Relaxed structures: In0.3125Ga0.6875P/GaP0.5Sb0.5 on GaAs(001)

Each layer is strained to the substrate's lattice, and an alloy is one quasirandom cell.

A superlattice of the two layers (Ga39In9P38Sb10), relaxed in r2SCAN:
96
Lattice="7.9917 0 0 0 7.9917 0 0 0 34.1012" pbc="T T T"
In 0.029 4.013 0.575
In 0.001 7.983 0.62
In 3.991 0.09 0.732
Ga 3.962 3.909 0.69
P 5.921 4.062 2.02
P 2.06 3.965 2.138
P 1.968 0.015 2.233
P 6.023 7.91 2.169
Ga 1.988 2.006 3.547
In 6.008 2.028 3.531
Ga 2.009 5.972 3.49
Ga 5.975 5.955 3.456
P 4.013 5.982 4.813
P 7.968 5.967 4.8
P 3.907 1.997 4.936
P 0.092 2.008 4.964
Ga 3.995 4.026 6.186
Ga 7.99 4.034 6.202
Ga 3.997 7.95 6.183
Ga 7.988 7.942 6.199
P 5.987 3.997 7.527
P 2.002 4.101 7.465
P 2.013 7.879 7.489
P 5.973 7.986 7.55
In 2.017 2.013 8.883
Ga 5.973 2.015 8.892
Ga 2.014 5.971 8.87
Ga 5.976 5.975 8.879
P 0.016 5.986 10.142
P 3.978 5.9 10.224
P 7.894 1.999 10.259
P 4.09 2.1 10.347
In 0.004 4.034 11.742
Ga 4 4.046 11.727
In 0.025 7.95 11.726
In 3.982 7.953 11.711
P 5.892 4.121 13.15
P 2.103 4.001 13.202
P 5.993 7.863 13.192
P 2.013 7.989 13.298
In 5.956 1.993 14.522
Ga 2.038 2.019 14.579
Ga 2.024 5.973 14.592
Ga 5.978 6 14.59
P 0.076 1.997 15.913
P 7.986 5.985 15.901
P 3.923 1.986 16.019
P 4.012 6.007 15.951
Ga 0.016 0.012 17.249
Ga 7.92 3.978 17.201
Ga 4.097 4.014 17.262
Ga 3.982 7.975 17.331
P 6.023 0.011 18.598
P 6.031 3.971 18.62
P 1.966 0.007 18.654
Sb 1.987 4.006 18.753
Ga 6.09 5.998 19.905
Ga 6.011 1.975 19.991
Ga 1.862 6.182 20.125
Ga 1.993 1.831 20.165
P 4.052 1.91 21.412
P 7.945 1.948 21.414
P 7.91 6.054 21.425
Sb 4.039 6.026 21.515
Ga 7.967 3.998 22.661
Ga 7.858 0.013 22.825
Ga 3.996 3.779 22.829
Ga 4.164 0.165 23
Sb 1.963 0.048 24.394
P 6.066 0.084 24.365
Sb 1.93 3.918 24.372
Sb 6.038 3.96 24.386
Ga 6.005 6.188 25.744
Ga 6.142 1.849 25.922
Ga 2.014 5.973 25.923
Ga 1.803 1.986 26.103
P 7.905 1.919 27.487
Sb 4.032 1.959 27.451
Sb 7.94 6.039 27.459
Sb 4.071 6.067 27.465
Ga 7.818 3.831 28.838
Ga 4.214 4.002 28.995
Ga 7.975 0.136 29.056
Ga 3.99 0.032 29.176
Sb 1.971 3.965 30.3
P 1.963 0.092 30.442
P 6.068 3.95 30.42
P 6.012 0.054 30.457
Ga 6.12 5.992 31.692
Ga 1.836 6.121 31.72
Ga 2.024 1.944 31.935
Ga 5.987 2.011 31.864
P 7.98 6.022 33.128
P 7.987 1.983 33.177
Sb 3.972 5.93 33.165
P 4.014 2.074 33.277
